Relaxed structures from a DFT study of these cases:
- aniline adsorbed on β-Si3N4(0001) with 6.0 Cl and 6.0 NH per nm²
- the reaction Cl* + aniline → NHPh* + HCl on β-Si3N4(0001) with 6.0 Cl and 6.0 NH per nm²
- the reaction aniline → NHPh* + H* (by N-H scission, opening one of the surface's Si-N bonds) on β-Si3N4(0001) with 6.0 Cl and 6.0 NH per nm²

They can include metastable forms and reference structures, such as a clean host or a free molecule. Learned potentials proposed many of the starting structures, and made any amorphous part.

A slab (C6Cl8H33N61Si45), relaxed in r2SCAN+rVV10 with the first 60 atoms held:
153
Lattice="13.1581 0 0 -6.5791 11.3953 0 0 0 30" pbc="T T F"
H 10.907 0.976 6
H 6.859 1.361 6
H 1.971 1.461 6
H 4.328 4.775 6
H 0.28 5.159 6
H 8.55 5.26 6
H -2.251 8.573 6
H 6.859 8.958 6
H 1.971 9.058 6
H 4.546 1.866 6.36
H -0.657 2.727 6.36
H 9.269 3.005 6.359
H -2.033 5.664 6.36
H 5.922 6.525 6.36
H 2.689 6.803 6.359
H 4.546 9.463 6.36
H -0.657 10.323 6.36
H -3.89 10.602 6.359
N 8.772 0 7.197
Si 10.487 0.212 7.197
Si 7.731 1.379 7.197
Si 1.52 2.207 7.197
N -0.203 2.392 7.197
N 4.609 2.426 7.197
N 8.752 2.779 7.197
N 2.193 3.798 7.197
Si 3.908 4.011 7.197
Si 1.152 5.177 7.197
Si 8.099 6.006 7.197
N -1.97 6.225 7.197
N 6.376 6.191 7.197
N 2.173 6.577 7.197
N -4.386 7.597 7.197
Si -2.672 7.809 7.197
Si 7.731 8.975 7.197
Si 1.52 9.804 7.197
N -0.203 9.989 7.197
N 4.609 10.023 7.197
N -4.406 10.375 7.197
N 4.386 0 8.649
N 10.985 1.02 8.649
N 1.97 1.372 8.649
N 6.783 1.406 8.649
Si 5.059 1.591 8.649
Si -1.152 2.42 8.649
Si 9.251 3.586 8.649
N -2.193 3.799 8.649
N 4.406 4.818 8.649
N 0.203 5.205 8.649
N 8.549 5.171 8.649
Si -1.52 5.389 8.649
Si 5.427 6.218 8.649
Si 2.672 7.384 8.649
N 4.386 7.597 8.649
N -2.173 8.617 8.649
N 1.97 8.969 8.649
N 6.782 9.003 8.649
Si 5.059 9.188 8.649
Si -1.152 10.017 8.649
Si -3.908 11.183 8.649
N 8.772 0.002 10.108
Si 10.49 0.205 10.097
Si 7.739 1.389 10.096
Si 1.514 2.209 10.098
N -0.214 2.39 10.097
N 4.619 2.419 10.097
N 8.757 2.792 10.097
N 2.193 3.798 10.107
Si 3.91 4.006 10.099
Si 1.155 5.181 10.099
Si 8.088 6 10.11
N -1.962 6.213 10.098
N 6.363 6.189 10.095
N 2.172 6.587 10.095
N 8.774 7.592 10.118
Si -2.668 7.798 10.099
Si 7.738 8.977 10.099
Si 1.512 9.807 10.097
N -0.214 9.988 10.095
N 4.619 10.017 10.096
N -4.4 10.383 10.095
N 1.98 8.979 11.547
N 4.389 0 11.647
N 10.975 1.021 11.552
N 1.982 1.38 11.55
N 6.79 1.409 11.553
Si 5.068 1.59 11.557
Si -1.157 2.413 11.556
Si 9.246 3.604 11.557
N 4.393 4.825 11.55
N 0.204 5.191 11.551
N 8.537 5.174 11.568
Si -1.512 5.386 11.562
Si 5.417 6.221 11.554
Si 2.667 7.394 11.552
N 4.378 7.6 11.63
N -2.182 8.613 11.553
N 6.79 8.986 11.551
Si 5.074 9.178 11.55
Si -1.159 10.008 11.555
Si -3.908 11.189 11.555
N 10.963 3.795 11.655
N -0.139 2.393 12.922
N 4.576 2.481 12.922
N 8.751 2.707 12.935
N 6.427 6.246 12.911
N -2.015 6.268 12.929
N 2.144 6.522 12.919
N -0.129 10.012 12.909
N 4.576 10.061 12.917
N -4.425 10.306 12.914
Si 10.48 0.204 12.988
Si 7.745 1.339 12.983
Si 1.54 2.222 12.991
Si 3.884 4.023 12.991
Si 1.153 5.156 12.996
Si 8.104 5.999 13.045
Si -2.696 7.813 12.995
Si 7.734 8.943 13.001
Si 1.544 9.815 12.989
N 2.192 3.799 13.061
N 8.772 7.585 13.125
N 2.208 11.389 13.064
H 9.435 2.755 13.684
H -2.175 5.692 13.749
H 4.542 1.943 13.778
H -0.586 2.692 13.779
H 5.956 6.47 13.779
H 2.607 6.783 13.78
H 4.58 9.531 13.78
H -0.585 10.281 13.77
H -3.962 10.567 13.775
H 8.207 4.131 14.31
N 8.494 5.092 14.46
Cl 10.981 1.091 14.793
Cl 2.053 1.34 14.79
Cl 6.712 1.314 14.781
Cl 4.396 4.895 14.794
Cl 0.137 5.154 14.792
Cl -2.128 8.747 14.761
Cl 2.041 8.94 14.795
Cl 6.706 9.011 14.792
H -4 7.375 15.746
C 8.193 5.46 15.796
H 7.161 3.618 16.189
C 8.607 6.671 16.348
C 7.493 4.561 16.608
C 8.311 6.98 17.668
C 7.209 4.872 17.929
H -4.52 7.932 18.07
H 6.664 4.159 18.535
C 7.61 6.088 18.469
H 7.383 6.334 19.499

A slab (C6Cl8H33N61Si45), relaxed in r2SCAN+rVV10 with the first 60 atoms held:
153
Lattice="13.1581 0 0 -6.5791 11.3953 0 0 0 30" pbc="T T F"
H 10.907 0.976 6
H 6.859 1.361 6
H 1.971 1.461 6
H 4.328 4.775 6
H 0.28 5.159 6
H 8.55 5.26 6
H -2.251 8.573 6
H 6.859 8.958 6
H 1.971 9.058 6
H 4.546 1.866 6.36
H -0.657 2.727 6.36
H 9.268 3.005 6.359
H -2.033 5.664 6.36
H 5.922 6.525 6.36
H 2.69 6.803 6.359
H 4.546 9.463 6.36
H -0.657 10.323 6.36
H -3.89 10.602 6.359
N 8.772 0 7.197
Si 10.487 0.212 7.197
Si 7.731 1.378 7.197
Si 1.52 2.207 7.197
N -0.203 2.392 7.197
N 4.609 2.426 7.197
N 8.752 2.779 7.197
N 2.193 3.798 7.197
Si 3.908 4.011 7.197
Si 1.152 5.177 7.197
Si 8.099 6.006 7.197
N -1.97 6.225 7.197
N 6.376 6.19 7.197
N 2.173 6.577 7.197
N -4.386 7.597 7.197
Si -2.672 7.809 7.197
Si 7.731 8.975 7.197
Si 1.52 9.804 7.197
N -0.203 9.989 7.197
N 4.609 10.023 7.197
N -4.406 10.375 7.197
N 4.386 0 8.649
N 10.985 1.02 8.649
N 1.97 1.372 8.649
N 6.782 1.406 8.649
Si 5.059 1.591 8.649
Si -1.152 2.42 8.649
Si 9.251 3.586 8.649
N -2.193 3.798 8.649
N 4.406 4.818 8.649
N 0.203 5.205 8.649
N 8.549 5.171 8.649
Si -1.52 5.39 8.649
Si 5.427 6.218 8.649
Si 2.672 7.384 8.649
N 4.386 7.597 8.649
N -2.173 8.617 8.649
N 1.97 8.969 8.649
N 6.782 9.003 8.649
Si 5.059 9.188 8.649
Si -1.152 10.017 8.649
Si -3.908 11.183 8.649
N 8.774 0.002 10.109
Si 10.493 0.205 10.1
Si 7.74 1.389 10.097
Si 1.511 2.207 10.099
N -0.215 2.39 10.098
N 4.619 2.417 10.099
N 8.758 2.794 10.099
N 2.191 3.796 10.107
Si 3.908 4.002 10.097
Si 1.154 5.18 10.1
Si 8.091 6.004 10.108
N -1.96 6.215 10.103
N 6.364 6.188 10.09
N 2.171 6.587 10.095
N -4.383 7.595 10.115
Si -2.668 7.8 10.099
Si 7.738 8.977 10.099
Si 1.513 9.808 10.097
N -0.214 9.988 10.095
N 4.623 10.016 10.097
N -4.403 10.385 10.096
N 4.389 4.822 11.547
Si 5.414 6.216 11.543
N 1.982 8.98 11.547
Si 5.075 9.172 11.55
N 4.386 0.001 11.649
N 10.981 1.019 11.554
N 1.979 1.379 11.553
N 6.795 1.405 11.555
Si 5.073 1.587 11.559
Si -1.159 2.416 11.559
Si 9.246 3.614 11.558
N 0.207 5.19 11.556
N 8.547 5.186 11.563
Si -1.51 5.389 11.569
Si 2.666 7.394 11.552
N 4.378 7.595 11.626
N -2.185 8.619 11.551
N 6.792 8.974 11.553
Si -1.158 10.011 11.554
Si -3.912 11.188 11.558
N -2.193 3.801 11.654
N -0.141 2.401 12.924
N 4.583 2.481 12.924
N 8.75 2.72 12.929
N 6.422 6.225 12.896
N -2 6.278 12.943
N 2.147 6.522 12.921
N -0.121 10.027 12.902
N 4.579 10.053 12.916
N -4.436 10.301 12.915
Si 10.489 0.202 12.992
Si 7.757 1.351 12.985
Si 1.537 2.222 12.993
Si 3.887 4.019 12.988
Si 1.158 5.155 12.998
Si -2.69 7.821 12.997
Si 7.739 8.927 13.001
Si 1.55 9.823 12.987
N 8.794 0 13.07
N 2.196 3.797 13.064
Si 8.095 5.993 13.054
N 8.783 7.572 13.131
H 9.343 2.882 13.736
H 4.546 1.942 13.78
H -0.59 2.701 13.781
H -1.986 5.76 13.815
H 5.955 6.45 13.764
H 2.608 6.788 13.782
H 4.595 9.53 13.782
H -0.576 10.305 13.762
H -3.964 10.555 13.773
H 7.71 4.251 14.464
N 8.261 5.101 14.509
Cl -2.134 8.829 14.728
Cl 11.028 1.042 14.799
Cl 2.052 1.336 14.79
Cl 6.739 1.368 14.796
Cl 4.4 4.891 14.796
Cl 0.149 5.149 14.802
Cl 2.037 8.942 14.795
Cl 6.722 8.957 14.806
C 9.158 5.069 15.585
H 9.068 2.927 15.819
H -3.847 7.192 15.758
C -3.489 6.245 16.132
C 9.519 3.849 16.169
C 10.423 3.81 17.222
C -2.571 6.199 17.172
H -2.176 7.127 17.568
H 10.689 2.854 17.657
C -2.177 4.983 17.717
H -1.464 4.95 18.53

A slab (C6Cl9H34N61Si45), relaxed in r2SCAN+rVV10 with the first 60 atoms held:
155
Lattice="13.1581 0 0 -6.5791 11.3953 0 0 0 30" pbc="T T F"
H 10.907 0.976 6
H 6.859 1.361 6
H 1.971 1.461 6
H 4.328 4.775 6
H 0.28 5.159 6
H 8.55 5.26 6
H -2.251 8.573 6
H 6.859 8.958 6
H 1.971 9.058 6
H 4.546 1.866 6.36
H -0.657 2.727 6.36
H 9.269 3.005 6.359
H -2.033 5.664 6.36
H 5.922 6.525 6.36
H 2.689 6.803 6.359
H 4.546 9.463 6.36
H -0.657 10.323 6.36
H -3.89 10.602 6.359
N 8.772 0 7.197
Si 10.487 0.212 7.197
Si 7.731 1.379 7.197
Si 1.52 2.207 7.197
N -0.203 2.392 7.197
N 4.609 2.426 7.197
N 8.752 2.779 7.197
N 2.193 3.798 7.197
Si 3.908 4.011 7.197
Si 1.152 5.177 7.197
Si 8.099 6.006 7.197
N -1.97 6.225 7.197
N 6.376 6.191 7.197
N 2.173 6.577 7.197
N -4.386 7.597 7.197
Si -2.672 7.809 7.197
Si 7.731 8.975 7.197
Si 1.52 9.804 7.197
N -0.203 9.989 7.197
N 4.609 10.023 7.197
N -4.406 10.375 7.197
N 4.386 0 8.649
N 10.985 1.02 8.649
N 1.97 1.372 8.649
N 6.783 1.406 8.649
Si 5.059 1.591 8.649
Si -1.152 2.42 8.649
Si 9.251 3.586 8.649
N -2.193 3.799 8.649
N 4.406 4.818 8.649
N 0.203 5.205 8.649
N 8.549 5.171 8.649
Si -1.52 5.389 8.649
Si 5.427 6.218 8.649
Si 2.672 7.384 8.649
N 4.386 7.597 8.649
N -2.173 8.617 8.649
N 1.97 8.969 8.649
N 6.782 9.003 8.649
Si 5.059 9.188 8.649
Si -1.152 10.017 8.649
Si -3.908 11.183 8.649
N 8.772 0 10.104
Si 10.489 0.205 10.099
Si 7.736 1.384 10.098
Si 1.513 2.209 10.098
N -0.215 2.389 10.098
N 4.617 2.418 10.097
N 8.755 2.79 10.098
N 2.193 3.798 10.106
Si 3.91 4.004 10.097
Si 1.157 5.183 10.098
Si 8.092 6.008 10.099
N -1.96 6.217 10.098
N 6.365 6.186 10.097
N 2.176 6.588 10.097
N -4.386 7.597 10.104
Si -2.67 7.802 10.098
Si 7.736 8.981 10.099
Si 1.513 9.807 10.096
N -0.214 9.985 10.097
N 4.618 10.016 10.098
N -4.404 10.387 10.097
N 6.786 1.389 11.549
N 4.39 4.823 11.549
N 1.983 8.98 11.548
N 6.787 8.987 11.55
N 4.386 -0.001 11.645
N 10.967 1.027 11.551
N 1.983 1.384 11.551
Si 5.069 1.585 11.555
Si -1.161 2.414 11.558
Si 9.248 3.598 11.558
N -2.193 3.8 11.648
N 0.208 5.19 11.552
N 8.561 5.182 11.552
Si -1.51 5.387 11.558
Si 5.42 6.212 11.558
Si 2.672 7.396 11.556
N 4.387 7.597 11.646
N -2.188 8.621 11.55
Si 5.071 9.185 11.559
Si -1.161 10.009 11.556
Si -3.91 11.192 11.557
N -0.142 2.394 12.923
N 4.576 2.476 12.919
N 8.72 2.726 12.923
N 6.437 6.193 12.924
N -1.998 6.279 12.924
N 2.148 6.524 12.923
N -0.142 9.99 12.92
N 4.578 10.077 12.923
N -4.436 10.321 12.921
Si 10.465 0.219 12.994
Si 7.735 1.357 12.992
Si 1.536 2.222 12.993
Si 3.887 4.015 12.988
Si 1.16 5.156 12.991
Si 8.115 6.023 12.994
Si -2.694 7.817 12.993
Si 7.732 8.954 12.997
Si 1.537 9.821 12.987
N 8.772 0.002 13.057
N 2.193 3.798 13.062
N -4.385 7.597 13.058
H 4.578 1.949 13.783
H -0.602 2.645 13.789
H 9.172 2.994 13.788
H -2.014 5.747 13.785
H 5.988 6.486 13.783
H 2.618 6.779 13.783
H 4.6 9.558 13.793
H -0.598 10.253 13.784
H -3.983 10.588 13.786
Cl 10.965 1.095 14.8
Cl 2.044 1.349 14.799
Cl 6.722 1.35 14.796
Cl 4.403 4.895 14.786
Cl 8.626 5.15 14.799
Cl 0.155 5.159 14.805
Cl -2.192 8.697 14.798
Cl 2.058 8.948 14.785
Cl 6.723 8.942 14.792
H 2.665 5.67 16.963
H 1.832 7.123 17.02
N 2.594 6.579 17.393
H 4.994 5.474 17.624
C 3.788 7.256 17.588
C 4.995 6.555 17.712
C 3.807 8.649 17.736
H 2.879 9.206 17.66
C 6.178 7.23 17.971
C 4.997 9.313 17.996
H 7.099 6.666 18.062
C 6.192 8.613 18.116
H 4.986 10.392 18.107
H 7.119 9.136 18.316
